Relaxed point defects in SiC (R3m)

Each is one defect in a periodic cell, named by the atoms that it adds and removes. Nearby atoms may have rearranged, and its site needn't be the most stable one. Unless it was free, the lattice is the bulk crystal's, which may come from another functional.

One interstitial Si atom (C60Si61, charge +4), relaxed in r2SCAN:
121
Lattice="9.2345 5.3316 0 0 10.6631 0 0 3.5544 12.5913" pbc="T T T"
Si 4.616 6.221 1.258
C 1.56 2.671 1.88
C 0.013 5.346 1.88
C 3.126 5.361 1.865
C 6.109 5.359 1.865
C 4.616 7.942 1.865
C 1.503 8.019 1.881
C 7.731 8.018 1.881
C 3.073 10.644 1.88
C 6.163 10.642 1.88
C 4.618 13.288 1.881
C 7.677 13.334 1.879
C 9.221 16.008 1.88
Si 0.026 1.784 2.536
Si 1.505 4.423 2.538
Si 1.523 9.792 2.536
Si 4.618 9.815 2.539
Si 7.714 9.791 2.536
Si 3.073 12.416 2.535
Si 6.164 12.414 2.535
Si 9.212 12.447 2.536
Si 7.732 15.085 2.537
Si 4.62 4.275 2.645
Si 2.933 7.194 2.647
Si 6.303 7.191 2.646
C 0.005 1.783 4.416
C 1.551 4.449 4.403
C 1.533 9.776 4.417
C 4.618 9.762 4.406
C 7.704 9.775 4.416
C 3.082 12.433 4.416
C 6.155 12.432 4.416
C 9.232 12.447 4.416
C 7.686 15.112 4.403
C 4.619 4.43 4.456
C 3.069 7.115 4.458
C 6.167 7.114 4.457
Si 1.547 2.664 5.048
Si 0.001 5.341 5.048
Si 3.071 10.659 5.049
Si 6.164 10.658 5.049
Si 7.688 13.326 5.048
Si 9.233 16.004 5.048
Si 3.067 5.325 5.071
Si 6.168 5.325 5.071
Si 1.511 8.016 5.078
Si 4.618 8.011 5.073
Si 7.723 8.015 5.077
Si 4.618 13.295 5.077
C 0.004 5.331 6.923
C 3.077 5.331 6.933
C 1.536 8 6.945
C 4.618 7.997 6.941
C 7.7 8 6.944
C 3.079 10.661 6.931
C 6.156 10.66 6.931
C 1.542 13.332 6.923
C 4.618 13.322 6.945
C 7.694 13.331 6.923
C 6.159 15.994 6.933
C 9.232 15.995 6.923
Si 1.535 11.555 7.541
Si 7.7 11.555 7.541
Si 0.008 3.558 7.552
Si 1.534 6.22 7.554
Si 4.617 6.216 7.55
Si 3.075 8.889 7.553
Si 6.159 8.889 7.552
Si 4.617 11.546 7.551
Si 3.076 14.217 7.553
Si 6.159 14.216 7.553
Si 9.226 14.222 7.552
Si 7.7 16.883 7.553
C 0.006 3.554 9.438
C 1.537 6.218 9.438
C 4.618 6.214 9.436
C 1.534 11.556 9.432
C 7.702 11.555 9.432
C 3.078 14.222 9.438
C 6.158 14.221 9.437
C 9.23 14.217 9.438
C 7.699 16.88 9.438
C 3.077 8.885 9.462
C 6.158 8.885 9.462
C 4.618 11.553 9.462
Si 3.076 7.088 10.038
Si 6.159 7.087 10.038
Si 1.517 9.786 10.037
Si 4.617 9.776 10.007
Si 7.716 9.785 10.036
Si 3.059 12.454 10.036
Si 6.175 12.454 10.036
Si 1.539 4.444 10.059
Si 0.004 7.112 10.057
Si 4.617 15.101 10.058
Si 7.695 15.107 10.059
Si 9.23 17.775 10.057
C 3.072 7.072 11.946
C 6.162 7.071 11.946
C 1.503 9.79 11.946
C 7.731 9.789 11.945
C 3.047 12.465 11.945
C 6.186 12.464 11.945
C 1.539 4.444 11.96
C 0.001 7.11 11.962
C 4.616 9.776 12.02
C 4.617 15.104 11.963
C 7.695 15.107 11.96
C 9.233 17.774 11.962
Si 2.937 8.805 12.445
Si 6.299 8.804 12.446
Si 4.617 11.714 12.445
Si 1.522 6.201 12.581
Si 1.524 11.561 12.579
Si 7.711 11.56 12.578
Si 0.027 14.212 12.58
Si 3.071 14.243 12.581
Si 6.165 14.242 12.58
Si 9.209 14.212 12.581
Si 4.618 16.865 12.579
Si 7.714 16.864 12.58

One interstitial Si atom (C60Si61, charge +3, atomic moments summing to 0.2 μB), relaxed in r2SCAN:
121
Lattice="9.2345 5.3316 0 0 10.6631 0 0 3.5544 12.5913" pbc="T T T"
Si 4.617 6.219 1.272
C 1.553 2.663 1.883
C 0.011 5.351 1.88
C 3.111 5.353 1.866
C 6.113 5.357 1.867
C 1.504 8.018 1.881
C 4.615 7.957 1.866
C 7.733 8.028 1.884
C 3.068 10.644 1.881
C 6.165 10.653 1.883
C 4.61 13.281 1.885
C 7.674 13.336 1.882
C 9.219 16.011 1.882
Si 0.023 1.782 2.533
Si 1.506 4.42 2.523
Si 1.525 9.791 2.53
Si 4.622 9.815 2.524
Si 7.717 9.799 2.531
Si 3.069 12.409 2.532
Si 6.165 12.417 2.533
Si 9.214 12.446 2.53
Si 7.726 15.089 2.525
Si 4.618 4.277 2.632
Si 2.943 7.187 2.637
Si 6.301 7.191 2.633
C 0.008 1.78 4.416
C 1.555 4.445 4.397
C 0.003 7.112 4.414
C 1.539 9.773 4.415
C 4.624 9.761 4.4
C 7.707 9.773 4.414
C 3.086 12.431 4.415
C 6.16 12.432 4.416
C 7.692 15.109 4.398
C 4.623 4.426 4.451
C 3.076 7.111 4.454
C 6.173 7.112 4.451
Si 1.549 2.662 5.042
Si 0.006 5.336 5.04
Si 0.002 10.669 5.042
Si 3.078 10.657 5.043
Si 6.166 10.658 5.044
Si 7.693 13.326 5.042
Si 3.072 5.322 5.062
Si 6.172 5.323 5.061
Si 1.518 8.012 5.071
Si 4.623 8.008 5.064
Si 7.725 8.012 5.072
Si 4.621 13.294 5.073
C 0.007 5.33 6.919
C 3.079 5.33 6.929
C 1.539 7.999 6.942
C 4.62 7.997 6.937
C 7.701 8 6.943
C -0.001 10.662 6.921
C 3.082 10.658 6.929
C 6.158 10.658 6.929
C 1.544 13.331 6.921
C 4.619 13.321 6.944
C 7.696 13.331 6.921
C 6.16 15.993 6.927
Si 4.619 6.215 7.548
Si 1.537 11.554 7.539
Si 7.701 11.553 7.539
Si 0.009 3.558 7.551
Si 1.536 6.218 7.552
Si 3.078 8.888 7.554
Si 6.16 8.888 7.555
Si 4.619 11.544 7.553
Si 3.077 14.217 7.553
Si 6.16 14.217 7.552
Si 9.229 14.22 7.551
Si 7.701 16.882 7.551
C 0.005 3.555 9.437
C 1.537 6.218 9.437
C 4.618 6.214 9.434
C 1.534 11.555 9.428
C 7.701 11.555 9.429
C 3.077 14.221 9.437
C 6.157 14.221 9.436
C 9.23 14.218 9.436
C 7.698 16.882 9.436
C 3.078 8.885 9.463
C 6.157 8.886 9.464
C 4.618 11.55 9.462
Si 3.075 7.088 10.044
Si 6.157 7.089 10.044
Si 1.518 9.786 10.042
Si 4.616 9.776 10.028
Si 7.714 9.786 10.044
Si 3.059 12.452 10.042
Si 6.174 12.453 10.042
Si 1.538 4.444 10.065
Si 0.002 7.113 10.061
Si 4.616 15.102 10.064
Si 7.694 15.108 10.064
Si 9.23 17.776 10.06
C 3.067 7.069 11.947
C 6.154 7.074 11.949
C 1.5 9.793 11.945
C 7.725 9.795 11.949
C 3.043 12.465 11.945
C 6.186 12.47 11.946
C 1.533 4.445 11.963
C 4.607 9.782 12.032
C 9.233 12.446 11.964
C 4.612 15.105 11.965
C 7.69 15.112 11.962
C 9.228 17.776 11.962
Si 2.927 8.799 12.47
Si 6.297 8.805 12.47
Si 4.618 11.727 12.469
Si 1.52 6.204 12.587
Si 1.521 11.562 12.582
Si 7.707 11.565 12.585
Si 0.019 14.213 12.586
Si 3.067 14.239 12.586
Si 6.162 14.243 12.587
Si 9.21 14.217 12.585
Si 4.612 16.867 12.586
Si 7.709 16.87 12.586
